Relaxed point defects in Zr4N3 (C2/m)

Each is one defect in a periodic cell, named by the atoms that it adds and removes. Nearby atoms may have rearranged, and its site needn't be the most stable one. Unless it was free, the lattice is the bulk crystal's, which may come from another functional.

One interstitial He atom (HeN24Zr32), relaxed in r2SCAN with the lattice free:
57
Lattice="-0.0001 13.0448 -0.0003 1.051 -19.5672 -5.5339 -8.7148 -39.1345 -11.059" pbc="T T T"
Zr -6.629 -48.902 -14.572
Zr -6.628 -45.658 -14.572
Zr -6.622 -42.389 -14.558
Zr -6.622 -39.125 -14.558
N -5.77 -42.39 -12.438
N -5.77 -39.125 -12.439
N -5.784 -35.858 -12.415
N -5.785 -32.612 -12.415
Zr -7.228 -40.758 -11.733
Zr -7.23 -37.488 -11.728
Zr -7.248 -34.235 -11.705
Zr -7.23 -30.982 -11.728
N -8.711 -39.121 -11.074
N -8.711 -29.35 -11.074
N -3.311 -34.235 -11.042
N -3.316 -27.713 -11.046
Zr -4.816 -29.394 -10.472
Zr -4.817 -26.03 -10.473
Zr -4.798 -35.869 -10.399
Zr -4.798 -32.601 -10.4
N -6.267 -34.235 -9.702
N -6.277 -30.971 -9.707
N -6.227 -27.712 -9.704
N -6.277 -24.455 -9.707
Zr -2.258 -30.961 -9.036
Zr -2.152 -27.713 -9.038
Zr -2.258 -24.464 -9.037
Zr -2.266 -21.19 -9.028
He -4.078 -27.702 -8.835
Zr -5.403 -24.475 -7.588
Zr -5.414 -21.19 -7.58
Zr -5.403 -17.905 -7.589
Zr -5.479 -14.668 -7.501
N -1.397 -21.19 -6.906
N -1.407 -17.925 -6.906
N -1.393 -14.668 -6.887
N -1.408 -11.41 -6.907
Zr -2.869 -19.564 -6.204
Zr -2.865 -16.304 -6.181
Zr -2.865 -13.031 -6.181
Zr -2.869 -9.772 -6.205
N -4.353 -17.926 -5.548
N 1.044 -16.297 -5.531
N 1.044 -13.039 -5.531
N -4.353 -11.41 -5.549
Zr -0.447 -14.668 -4.889
Zr -0.442 -11.404 -4.886
Zr -0.417 -8.145 -4.896
Zr -0.443 -4.886 -4.886
N -1.896 -13.048 -4.17
N -1.88 -9.779 -4.185
N -1.88 -6.512 -4.185
N -1.896 -3.243 -4.17
Zr -1.03 -6.509 -2.04
Zr -1.044 -3.26 -2.044
Zr -1.044 0.014 -2.044
Zr -1.031 3.263 -2.04

One interstitial Fe atom (FeN30Zr40), relaxed in r2SCAN with the lattice free:
71
Lattice="-4.3771 -8.1443 -5.5596 10.8426 0 0.0091 -21.6853 -16.2886 -0.0182" pbc="T T T"
N -15.228 -17.946 -5.535
N -4.385 -14.668 -5.526
Zr -16.705 -22.809 -4.958
Zr -22.148 -21.202 -4.948
Zr -16.713 -19.558 -4.943
Zr -11.28 -17.939 -4.897
Zr -5.88 -16.307 -4.914
Zr -11.28 -14.675 -4.897
Zr -5.871 -13.056 -4.934
Zr -0.463 -11.412 -4.93
Zr -5.862 -9.804 -4.949
Zr -0.459 -8.162 -4.931
N -18.151 -21.19 -4.22
N -12.757 -19.568 -4.212
N -18.173 -17.933 -4.217
N -12.752 -16.307 -4.187
N -7.33 -14.681 -4.208
N -1.914 -13.045 -4.203
N -7.308 -11.423 -4.211
N -1.963 -9.805 -4.229
N 3.548 -8.162 -4.209
N -1.963 -6.519 -4.229
Zr -14.186 -21.186 -3.53
Zr -19.591 -19.579 -3.54
Zr -14.158 -17.943 -3.515
Zr -8.767 -16.307 -3.544
Zr -14.158 -14.671 -3.515
Zr -8.749 -13.035 -3.531
Zr -3.343 -11.428 -3.521
Zr -8.739 -9.783 -3.536
Zr -3.364 -8.162 -3.536
Zr 2.103 -6.542 -3.527
Fe 0.519 -8.162 -2.792
Zr -17.332 -17.943 -2.095
Zr -11.879 -16.307 -2.058
Zr -6.489 -14.671 -2.086
Zr -11.898 -13.035 -2.07
Zr -6.461 -11.428 -2.071
Zr -1.065 -9.783 -2.056
Zr -6.44 -8.162 -2.056
Zr -1.065 -6.542 -2.056
Zr 4.382 -4.897 -2.062
Zr -1.055 -3.29 -2.061
N -13.316 -17.933 -1.394
N -18.738 -16.307 -1.423
N -13.316 -14.681 -1.394
N -7.89 -13.045 -1.39
N -13.338 -11.423 -1.39
N -7.841 -9.805 -1.363
N -2.509 -8.162 -1.374
N 3.002 -6.519 -1.354
N -2.496 -4.901 -1.381
N 2.953 -3.28 -1.381
Zr -14.767 -16.307 -0.688
Zr -9.366 -14.675 -0.705
Zr -14.776 -13.056 -0.668
Zr -9.341 -11.412 -0.663
Zr -9.345 -8.162 -0.662
Zr 1.502 -4.913 -0.654
Zr 1.476 -1.65 -0.696
Zr -3.942 -9.804 -0.644
Zr -3.942 -6.52 -0.644
Zr 6.909 -3.269 -0.649
N -16.262 -14.668 -0.076
N 5.424 -1.657 -0.057
N -10.841 -13.037 -0.023
N -5.428 -11.432 -0.019
N -5.42 -8.162 -0.021
N -5.428 -4.893 -0.019
N 0.002 -3.288 -0.014
N -0.007 -0.018 -0.012

One interstitial Li atom (LiN30Zr40), relaxed in r2SCAN with the lattice free:
71
Lattice="-4.3665 -8.1645 -5.538 10.8293 0 -0.0012 -21.6586 -16.329 0.0024" pbc="T T T"
N -9.778 -16.338 -5.512
N -9.778 -13.058 -5.512
Zr -16.712 -22.863 -4.955
Zr -22.082 -21.228 -4.902
Zr -16.674 -19.611 -4.876
Zr -11.259 -17.963 -4.896
Zr -5.833 -16.34 -4.868
Zr -11.257 -14.698 -4.896
Zr -5.833 -13.057 -4.868
Zr -0.43 -11.434 -4.897
Zr -5.845 -9.786 -4.877
Zr -0.423 -8.169 -4.904
N -18.175 -21.22 -4.196
N -12.699 -19.575 -4.182
N -18.143 -17.966 -4.188
N -12.719 -16.331 -4.182
N -7.293 -14.698 -4.156
N -1.89 -13.065 -4.183
N -7.314 -11.43 -4.189
N -1.869 -9.821 -4.183
N 3.483 -8.176 -4.198
N -1.863 -6.534 -4.185
Zr -14.081 -21.194 -3.528
Zr -19.558 -19.588 -3.508
Zr -14.136 -17.962 -3.5
Zr -8.715 -16.332 -3.49
Zr -14.137 -14.698 -3.513
Zr -8.715 -13.064 -3.49
Zr -3.307 -11.434 -3.501
Zr -8.729 -9.808 -3.51
Zr -3.251 -8.203 -3.529
Zr 2.102 -6.534 -3.509
Li -4.879 -6.534 -2.775
Zr -11.872 -16.332 -2.058
Zr -11.872 -13.064 -2.058
Zr -17.28 -17.962 -2.047
Zr -6.45 -14.698 -2.035
Zr -6.451 -11.434 -2.048
Zr -1.029 -9.808 -2.04
Zr -6.506 -8.203 -2.02
Zr -1.031 -6.534 -2.042
Zr 4.323 -4.865 -2.022
Zr -1.029 -3.259 -2.04
N -13.273 -17.966 -1.359
N -18.697 -16.331 -1.365
N -13.294 -14.698 -1.392
N -7.868 -13.065 -1.366
N -13.273 -11.43 -1.359
N -7.888 -9.821 -1.366
N -2.412 -8.176 -1.352
N 2.935 -6.534 -1.366
N -2.412 -4.891 -1.352
N 2.941 -3.246 -1.367
Zr -14.754 -16.34 -0.68
Zr -9.33 -14.698 -0.652
Zr -14.754 -13.057 -0.68
Zr -9.328 -11.434 -0.653
Zr -3.913 -9.786 -0.672
Zr 6.917 -3.282 -0.673
Zr 1.501 -1.634 -0.654
Zr -9.335 -8.169 -0.645
Zr -3.875 -6.534 -0.593
Zr 1.495 -4.899 -0.646
N -10.809 -16.338 -0.037
N -16.231 -14.698 -0.004
N -10.809 -13.058 -0.036
N -5.401 -11.425 -0.007
N -10.82 -9.807 -0.003
N 0.01 -6.534 -0.006
N 0.01 -3.26 -0.004
N 5.428 -1.642 -0.008
